Relaxed structures from a DFT study of AlH3(NMe3) adsorbed on α-cristobalite SiO2(101) with 4.9 single silanols per nm²

They can include metastable forms and reference structures, such as a clean host or a free molecule. Learned potentials proposed many of the starting structures, and made any amorphous part.

A slab (AlC3H28NO64Si32), relaxed in r2SCAN+rVV10 with the first 40 atoms held:
129
Lattice="12.8567 0 0 -2.0524 12.6918 0 0 0 29" pbc="T T F"
H 7.08 2.814 5
H 3.353 5.987 5
H -0.375 9.16 5
H 8.755 12.333 5
H 1.73 0.184 5.474
H 10.859 3.357 5.474
H 7.132 6.53 5.474
H 3.405 9.703 5.474
O 5.86 1.102 6.332
O 2.133 4.275 6.332
O 11.262 7.448 6.332
O 7.535 10.621 6.332
Si 6.589 2.542 6.355
Si 2.862 5.715 6.355
Si -0.866 8.888 6.355
Si 8.264 12.061 6.355
Si 2.254 0.294 6.843
O 9.267 0.518 6.773
Si 11.383 3.467 6.843
O 5.539 3.691 6.773
Si 7.656 6.64 6.843
O 1.812 6.864 6.773
Si 3.929 9.813 6.843
O 10.941 10.037 6.773
O 0 2.816 6.898
O 9.129 5.989 6.898
O 5.402 9.162 6.898
O 1.675 12.335 6.898
Si 5.232 0.017 7.345
O 2.383 1.84 7.29
Si 1.505 3.19 7.345
O 11.512 5.013 7.29
Si 10.634 6.363 7.345
O 7.785 8.186 7.29
Si 6.907 9.536 7.345
O 4.058 11.358 7.29
O 7.806 2.577 7.414
O 4.078 5.75 7.414
O 0.351 8.923 7.414
O 9.48 12.096 7.414
Si 1.648 8.065 7.848
Si 9.105 1.721 7.853
O 10.409 2.673 7.865
Si 5.375 4.892 7.853
O 6.68 5.845 7.864
O 2.954 9.017 7.864
Si 10.781 11.237 7.851
O -0.775 12.195 7.864
O 5.267 0.671 8.815
O 1.514 3.835 8.825
O 10.674 6.992 8.825
O 6.925 10.153 8.842
O 5.163 4.32 9.348
O 1.427 7.491 9.338
O 10.603 10.654 9.348
O 8.917 1.16 9.36
O 1.793 11.663 10.213
Si 4.603 0.401 10.253
O 0.085 2.185 10.266
Si 0.87 3.605 10.284
O 9.205 5.349 10.268
Si 10.02 6.75 10.272
O 5.544 8.477 10.319
Si 6.305 9.902 10.31
O 3.566 1.585 10.601
O -0.138 4.808 10.646
O 9.007 7.972 10.578
O 5.288 11.105 10.674
Si 9.406 1.361 10.891
Si 5.669 4.491 10.877
Si 1.961 7.682 10.854
Si -1.749 10.872 10.872
O 7.145 3.865 11.048
O 3.422 7.021 11
O 10.874 0.732 11.123
O -0.276 10.265 11.111
O 2.11 9.247 11.233
O -1.65 12.44 11.238
O 9.517 2.917 11.308
O 5.796 6.045 11.301
O 5.774 0.427 11.367
Si 12.421 1.122 11.372
O 2.051 3.596 11.387
Si 8.669 4.29 11.375
O 11.174 6.768 11.396
Si 4.936 7.413 11.389
O 7.48 9.923 11.43
Si 1.277 10.622 11.351
Si 3.354 2.713 11.748
O 4.642 3.686 11.834
Si -0.344 5.944 11.795
O 0.927 6.938 11.841
Si 8.82 9.062 11.755
O 10.066 10.096 11.841
Si 5.032 12.269 11.771
O 8.37 0.561 11.851
O 1.499 11.314 12.812
O -0.276 1.741 12.866
O 8.901 4.9 12.864
O 4.934 8.036 12.882
H 8.697 5.831 13.022
H 0.612 1.999 13.147
O 8.638 8.197 13.114
O 3.012 1.988 13.165
H 2.397 11.257 13.167
O 4.654 11.654 13.226
H 3.298 1.073 13.268
O -0.505 5.302 13.269
H 5.74 8.391 13.272
H 7.921 11.875 13.419
H 11.507 4.88 13.455
H 5.215 10.967 13.633
H 8.635 8.616 13.997
H 11.101 0.379 14.098
H 9.441 11.339 14.171
C 8.633 12.069 14.22
H 6.209 9.998 14.445
H 8.221 0.137 14.806
H 9.368 1.286 15.53
H 8.497 9.211 15.499
N 7.949 11.955 15.531
C 8.932 0.287 15.616
Al 7.185 10.123 15.729
H 11.431 0.483 16.508
H 8.419 0.191 16.573
H 9.714 11.427 16.554
C 8.932 12.183 16.615
H 6.509 10.12 17.165
H 8.43 12.108 17.578

A slab (AlC3H28NO64Si32), relaxed in r2SCAN+rVV10 with the first 40 atoms held:
129
Lattice="12.8567 0 0 -2.0524 12.6918 0 0 0 29" pbc="T T F"
H 7.08 2.814 5
H 3.353 5.987 5
H -0.375 9.16 5
H 8.755 12.333 5
H 1.73 0.184 5.474
H 10.859 3.357 5.474
H 7.132 6.53 5.474
H 3.405 9.703 5.474
O 5.86 1.102 6.332
O 2.133 4.275 6.332
O 11.262 7.448 6.332
O 7.535 10.621 6.332
Si 6.589 2.542 6.355
Si 2.862 5.715 6.355
Si -0.866 8.888 6.355
Si 8.264 12.061 6.355
Si 2.254 0.294 6.843
O 9.267 0.518 6.773
Si 11.383 3.467 6.843
O 5.539 3.691 6.773
Si 7.656 6.64 6.843
O 1.812 6.864 6.773
Si 3.929 9.813 6.843
O 10.941 10.037 6.773
O 0 2.816 6.898
O 9.129 5.989 6.898
O 5.402 9.162 6.898
O 1.675 12.335 6.898
Si 5.232 0.017 7.345
O 2.383 1.84 7.29
Si 1.505 3.19 7.345
O 11.512 5.013 7.29
Si 10.634 6.363 7.345
O 7.785 8.186 7.29
Si 6.907 9.536 7.345
O 4.058 11.358 7.29
O 7.806 2.577 7.414
O 4.078 5.75 7.414
O 0.351 8.923 7.414
O 9.48 12.096 7.414
Si 10.773 11.236 7.848
Si 9.108 1.719 7.853
O 10.408 2.676 7.864
Si 5.38 4.894 7.851
O 6.681 5.849 7.862
Si 1.65 8.065 7.855
O 2.953 9.02 7.863
O -0.775 12.186 7.867
O 5.233 0.629 8.837
O 1.542 3.813 8.834
O 10.674 7.01 8.819
O 6.93 10.19 8.82
O 10.504 10.654 9.328
O 8.934 1.151 9.358
O 5.205 4.334 9.355
O 1.466 7.492 9.355
O 0.127 2.117 10.25
O 9.242 5.313 10.21
O 5.485 8.512 10.215
Si 4.592 0.404 10.301
Si 0.89 3.546 10.282
Si 10.012 6.737 10.257
Si 6.282 9.921 10.266
O 1.751 11.687 10.335
O 3.611 1.638 10.641
O -0.144 4.742 10.618
O 8.974 7.922 10.601
O 5.265 11.117 10.65
Si 11.055 10.809 10.841
Si 9.434 1.357 10.887
Si 5.694 4.551 10.885
Si 1.944 7.69 10.892
O -0.335 10.158 10.924
O 10.9 0.737 11.128
O 7.165 3.934 11.125
O 3.425 7.088 11.121
O 9.543 2.919 11.278
O 5.816 6.117 11.27
O 2.049 9.247 11.3
O -1.651 12.365 11.251
O 5.797 0.437 11.384
Si 12.458 1.068 11.375
O 2.034 3.571 11.427
Si 8.713 4.299 11.365
O 11.172 6.751 11.383
Si 4.965 7.484 11.362
O 7.447 9.923 11.386
Si 1.153 10.594 11.384
Si -0.368 5.883 11.746
Si 8.756 9.045 11.749
Si 5.061 12.285 11.746
O 8.384 0.576 11.841
Si 3.39 2.762 11.791
O 4.643 3.785 11.837
O 0.908 6.872 11.832
O 10.038 10.027 11.831
O -0.162 1.726 12.848
O 8.939 5.012 12.816
O 5.175 8.209 12.812
O 1.111 11.207 12.87
H 0.739 1.65 13.192
O 3.128 2.087 13.241
H 9.843 4.966 13.158
O -0.728 5.179 13.173
H 6.073 8.164 13.17
O 8.403 8.318 13.163
H 4.918 10.603 13.228
O 4.807 11.566 13.212
H -0.33 4.32 13.349
H 8.716 7.412 13.276
H 1.8 10.969 13.534
H 3.859 1.532 13.589
H 5.171 0.769 14.15
H 2.817 10.737 14.647
Al 3.591 12.137 14.951
H 2.768 0.555 15.313
H 0.643 11.519 15.688
H 4.886 12.15 15.882
C 0.867 12.504 16.094
H 4.463 1.931 16.319
N 2.269 12.54 16.546
H 2.242 0.024 16.929
C 4.633 1.181 17.09
H 2.27 10.535 17.164
H 5.68 1.208 17.388
C 2.475 11.518 17.586
H 3.511 11.552 17.919
H 3.999 1.401 17.957
H 1.808 11.695 18.437

A slab (AlC3H28NO64Si32), relaxed in r2SCAN+rVV10 with the first 40 atoms held:
129
Lattice="12.8567 0 0 -2.0524 12.6918 0 0 0 29" pbc="T T F"
H 7.08 2.814 5
H 3.353 5.987 5
H -0.375 9.16 5
H 8.755 12.333 5
H 1.73 0.184 5.474
H 10.859 3.357 5.474
H 7.132 6.53 5.474
H 3.405 9.703 5.474
O 5.86 1.102 6.332
O 2.133 4.275 6.332
O 11.262 7.448 6.332
O 7.535 10.621 6.332
Si 6.589 2.542 6.355
Si 2.862 5.715 6.355
Si -0.866 8.888 6.355
Si 8.264 12.061 6.355
Si 2.254 0.294 6.843
O 9.267 0.518 6.773
Si 11.383 3.467 6.843
O 5.539 3.691 6.773
Si 7.656 6.64 6.843
O 1.812 6.864 6.773
Si 3.929 9.813 6.843
O 10.941 10.037 6.773
O 0 2.816 6.898
O 9.129 5.989 6.898
O 5.402 9.162 6.898
O 1.675 12.335 6.898
Si 5.232 0.017 7.345
O 2.383 1.84 7.29
Si 1.505 3.19 7.345
O 11.512 5.013 7.29
Si 10.634 6.363 7.345
O 7.785 8.186 7.29
Si 6.907 9.536 7.345
O 4.058 11.358 7.29
O 7.806 2.577 7.414
O 4.078 5.75 7.414
O 0.351 8.923 7.414
O 9.48 12.096 7.414
Si 9.103 1.72 7.846
O 10.409 2.67 7.865
Si 5.379 4.892 7.852
O 6.68 5.849 7.862
Si 1.649 8.065 7.859
O 2.955 9.017 7.864
Si 10.775 11.24 7.851
O -0.771 12.185 7.867
O 5.269 0.618 8.842
O 1.554 3.81 8.832
O 10.69 7.006 8.819
O 6.926 10.166 8.831
O 8.872 1.156 9.34
O 5.201 4.316 9.349
O 1.442 7.521 9.368
O 10.523 10.696 9.352
O 0.159 2.085 10.227
O 9.256 5.275 10.177
Si 10.021 6.699 10.246
O 5.479 8.49 10.245
Si 4.644 0.358 10.305
Si 0.922 3.516 10.285
Si 6.271 9.901 10.278
O 1.822 11.623 10.304
O 3.622 1.559 10.642
O -0.127 4.7 10.624
O 8.971 7.878 10.581
O 5.271 11.108 10.651
Si 9.418 1.338 10.85
Si 5.686 4.518 10.881
Si 1.914 7.681 10.912
Si 11.037 10.832 10.878
O 10.887 0.693 10.981
O -0.347 10.196 10.992
O 7.17 3.919 11.108
O 3.396 7.075 11.105
O 9.55 2.893 11.272
Si 8.719 4.274 11.341
O 5.788 6.084 11.268
O 5.81 0.376 11.428
Si 12.408 1.09 11.354
O 2.078 3.534 11.412
O 11.169 6.705 11.383
Si 4.936 7.451 11.373
O 1.998 9.228 11.38
O 7.448 9.879 11.393
Si 1.163 10.614 11.387
O -1.708 12.369 11.379
Si 8.753 8.992 11.73
O 8.413 0.559 11.845
Si 3.412 2.69 11.79
O 4.656 3.725 11.83
Si -0.372 5.833 11.754
O 0.889 6.841 11.843
O 10.025 9.991 11.83
Si 5.1 12.242 11.801
O 12.504 1.893 12.761
O 8.949 5.01 12.785
O 5.095 8.127 12.845
O 1.232 11.375 12.823
H 9.858 4.972 13.118
O 3.213 1.99 13.233
O -0.734 5.107 13.167
H 8.652 7.303 13.187
H 5.995 8.221 13.177
O 8.454 8.249 13.151
H 3.408 1.047 13.283
H -0.411 4.202 13.271
O 5.024 11.581 13.278
H 4.465 10.806 13.385
H 0.484 11.234 13.433
H 9.137 11.529 13.399
H 0.023 1.476 13.566
H 10.711 0.396 14.104
C 8.635 12.008 14.238
H -0.956 11.2 14.274
H 7.594 11.673 14.278
H 9.694 9.67 14.885
H 0.403 1.003 14.977
Al -1.57 12.152 15.425
N 9.341 11.657 15.495
C 9.245 10.197 15.724
H 8.196 9.899 15.808
H 10.859 0.759 16.461
H 9.774 9.944 16.643
C 8.708 12.377 16.622
H 7.648 12.117 16.68
H -1.079 11.869 16.911
H 9.207 12.105 17.55

A slab (AlC3H28NO64Si32), relaxed in r2SCAN+rVV10 with the first 40 atoms held:
129
Lattice="12.8567 0 0 -2.0524 12.6918 0 0 0 29" pbc="T T F"
H 7.08 2.814 5
H 3.353 5.987 5
H -0.375 9.16 5
H 8.755 12.333 5
H 1.73 0.184 5.474
H 10.859 3.357 5.474
H 7.132 6.53 5.474
H 3.405 9.703 5.474
O 5.86 1.102 6.332
O 2.133 4.275 6.332
O 11.262 7.448 6.332
O 7.535 10.621 6.332
Si 6.589 2.542 6.355
Si 2.862 5.715 6.355
Si -0.866 8.888 6.355
Si 8.264 12.061 6.355
Si 2.254 0.294 6.843
O 9.267 0.518 6.773
Si 11.383 3.467 6.843
O 5.539 3.691 6.773
Si 7.656 6.64 6.843
O 1.812 6.864 6.773
Si 3.929 9.813 6.843
O 10.941 10.037 6.773
O 0 2.816 6.898
O 9.129 5.989 6.898
O 5.402 9.162 6.898
O 1.675 12.335 6.898
Si 5.232 0.017 7.345
O 2.383 1.84 7.29
Si 1.505 3.19 7.345
O 11.512 5.013 7.29
Si 10.634 6.363 7.345
O 7.785 8.186 7.29
Si 6.907 9.536 7.345
O 4.058 11.358 7.29
O 7.806 2.577 7.414
O 4.078 5.75 7.414
O 0.351 8.923 7.414
O 9.48 12.096 7.414
Si 9.108 1.721 7.849
Si 1.649 8.064 7.849
O 10.408 2.678 7.862
Si 5.378 4.892 7.853
O 6.679 5.849 7.864
O 2.953 9.018 7.866
Si 10.777 11.237 7.853
O -0.774 12.189 7.864
O 5.261 0.628 8.839
O 1.532 3.832 8.824
O 10.669 7.012 8.819
O 6.902 10.177 8.827
O 8.939 1.151 9.348
O 1.44 7.469 9.335
O 10.555 10.668 9.349
O 5.191 4.323 9.354
O 0.12 2.128 10.232
O 9.175 5.358 10.201
Si 4.606 0.394 10.294
Si 0.872 3.562 10.266
Si 9.982 6.761 10.25
O 5.484 8.541 10.305
Si 6.265 9.967 10.292
O 1.726 11.692 10.282
O 3.604 1.624 10.608
O -0.172 4.746 10.61
O 8.974 7.973 10.583
O 5.259 11.17 10.657
Si 9.419 1.389 10.877
Si 5.673 4.526 10.888
Si 1.921 7.669 10.867
Si 11.059 10.845 10.879
O 10.884 0.765 11.137
O 7.145 3.917 11.128
O 3.403 7.057 11.065
O -0.329 10.21 11.055
O 9.553 2.962 11.229
O 2.051 9.233 11.238
Si 8.689 4.317 11.35
O 5.792 6.096 11.266
O -1.666 12.403 11.284
O 5.748 0.398 11.435
Si 12.437 1.107 11.379
O 2.033 3.598 11.393
O 11.132 6.744 11.389
Si 4.928 7.45 11.357
O 7.451 9.974 11.386
Si 1.204 10.604 11.366
Si -0.399 5.886 11.739
Si 8.746 9.079 11.746
O 8.35 0.657 11.826
Si 3.36 2.744 11.751
O 4.624 3.749 11.843
O 0.864 6.889 11.809
Si 5.068 12.302 11.817
O 10.032 10.054 11.85
O -0.181 1.805 12.834
O 8.91 5.02 12.807
O 5.082 8.094 12.876
O 1.398 11.216 12.861
O 8.375 8.331 13.144
H 0.727 1.761 13.165
O 3.01 2.025 13.172
H 9.81 4.97 13.157
O -0.728 5.185 13.175
H 8.663 7.416 13.249
H 5.986 8.271 13.182
H -0.375 4.299 13.317
O 5.009 11.679 13.297
H 3.466 1.2 13.371
H 2.086 10.739 13.372
H 4.391 10.956 13.511
H 2.871 7.085 13.851
H 3.281 9.846 13.918
Al 3.631 8.335 14.484
H 0.673 7.702 14.732
H 0.733 9.476 14.73
C 0.813 8.586 15.354
H 4.851 8.286 15.517
N 2.151 8.532 15.973
H 0.035 8.621 16.125
H 2.303 10.619 16.148
H 2.094 6.449 16.21
C 2.243 7.334 16.826
C 2.382 9.738 16.784
H 3.385 9.696 17.207
H 3.233 7.291 17.278
H 1.48 7.364 17.613
H 1.645 9.809 17.592

A slab (H16O64Si32), relaxed in r2SCAN+rVV10 with the first 40 atoms held:
112
Lattice="12.8567 0 0 -2.0524 12.6918 0 0 0 25" pbc="T T F"
H 7.08 2.814 5
H 3.353 5.987 5
H -0.375 9.16 5
H 8.755 12.333 5
H 1.73 0.184 5.474
H 10.859 3.357 5.474
H 7.132 6.53 5.474
H 3.405 9.703 5.474
O 5.86 1.102 6.332
O 2.133 4.275 6.332
O 11.262 7.448 6.332
O 7.535 10.621 6.332
Si 6.589 2.542 6.355
Si 2.862 5.715 6.355
Si -0.866 8.888 6.355
Si 8.264 12.061 6.355
Si 2.254 0.294 6.843
O 9.267 0.518 6.773
Si 11.383 3.467 6.843
O 5.539 3.691 6.773
Si 7.656 6.64 6.843
O 1.812 6.864 6.773
Si 3.929 9.813 6.843
O 10.941 10.037 6.773
O 0 2.816 6.898
O 9.129 5.989 6.898
O 5.402 9.162 6.898
O 1.675 12.335 6.898
Si 5.232 0.017 7.345
O 2.383 1.84 7.29
Si 1.505 3.19 7.345
O 11.512 5.013 7.29
Si 10.634 6.363 7.345
O 7.785 8.186 7.29
Si 6.907 9.536 7.345
O 4.058 11.358 7.29
O 7.806 2.577 7.414
O 4.078 5.75 7.414
O 0.351 8.923 7.414
O 9.48 12.096 7.414
Si 1.651 8.066 7.849
Si 10.781 11.239 7.85
Si 9.103 1.718 7.856
O 10.407 2.673 7.865
Si 5.374 4.892 7.851
O 6.681 5.843 7.865
O 2.954 9.02 7.863
O -0.774 12.194 7.863
O 5.269 0.667 8.818
O 1.509 3.829 8.827
O 10.661 6.982 8.835
O 6.946 10.161 8.832
O 5.144 4.335 9.349
O 1.457 7.495 9.345
O 10.602 10.657 9.348
O 8.901 1.152 9.356
O 5.52 8.454 10.228
O 1.771 11.675 10.21
Si 4.604 0.402 10.258
O 0.075 2.18 10.276
Si 0.865 3.595 10.287
O 9.214 5.321 10.282
Si 10.018 6.727 10.288
Si 6.287 9.88 10.273
O 3.582 1.597 10.608
O -0.139 4.806 10.645
O 8.993 7.938 10.618
O 5.259 11.072 10.622
Si 9.388 1.325 10.893
Si 5.661 4.489 10.874
Si 1.961 7.705 10.869
Si -1.754 10.882 10.872
O 7.132 3.851 11.016
O 10.865 0.71 11.09
O 3.427 7.063 11.076
O -0.286 10.263 11.116
O 2.107 9.271 11.243
O -1.65 12.445 11.244
O 9.492 2.88 11.319
O 5.803 6.046 11.311
O 5.77 0.399 11.379
Si 12.398 1.116 11.382
O 2.05 3.599 11.385
Si 8.654 4.256 11.375
O 11.17 6.75 11.418
Si 4.966 7.427 11.36
O 7.442 9.877 11.412
Si 1.262 10.641 11.355
Si 8.806 9.078 11.748
Si 5.025 12.214 11.75
O 8.356 0.507 11.835
Si 3.351 2.718 11.757
O 4.634 3.702 11.843
Si -0.334 5.935 11.8
O 0.913 6.961 11.837
O 10.056 10.095 11.831
O 5.138 8.146 12.819
O 1.478 11.335 12.815
O 12.526 1.744 12.87
O 8.843 4.859 12.871
H 8.656 5.791 13.023
H 0.557 1.921 13.206
O 3.01 1.997 13.173
O 8.592 8.325 13.186
H 2.38 11.302 13.161
O 4.661 11.496 13.168
H 3.306 1.088 13.293
O -0.442 5.296 13.278
H 5.973 7.994 13.272
H 4.982 10.596 13.292
H 11.741 4.628 13.43
H 9.198 8.55 13.896
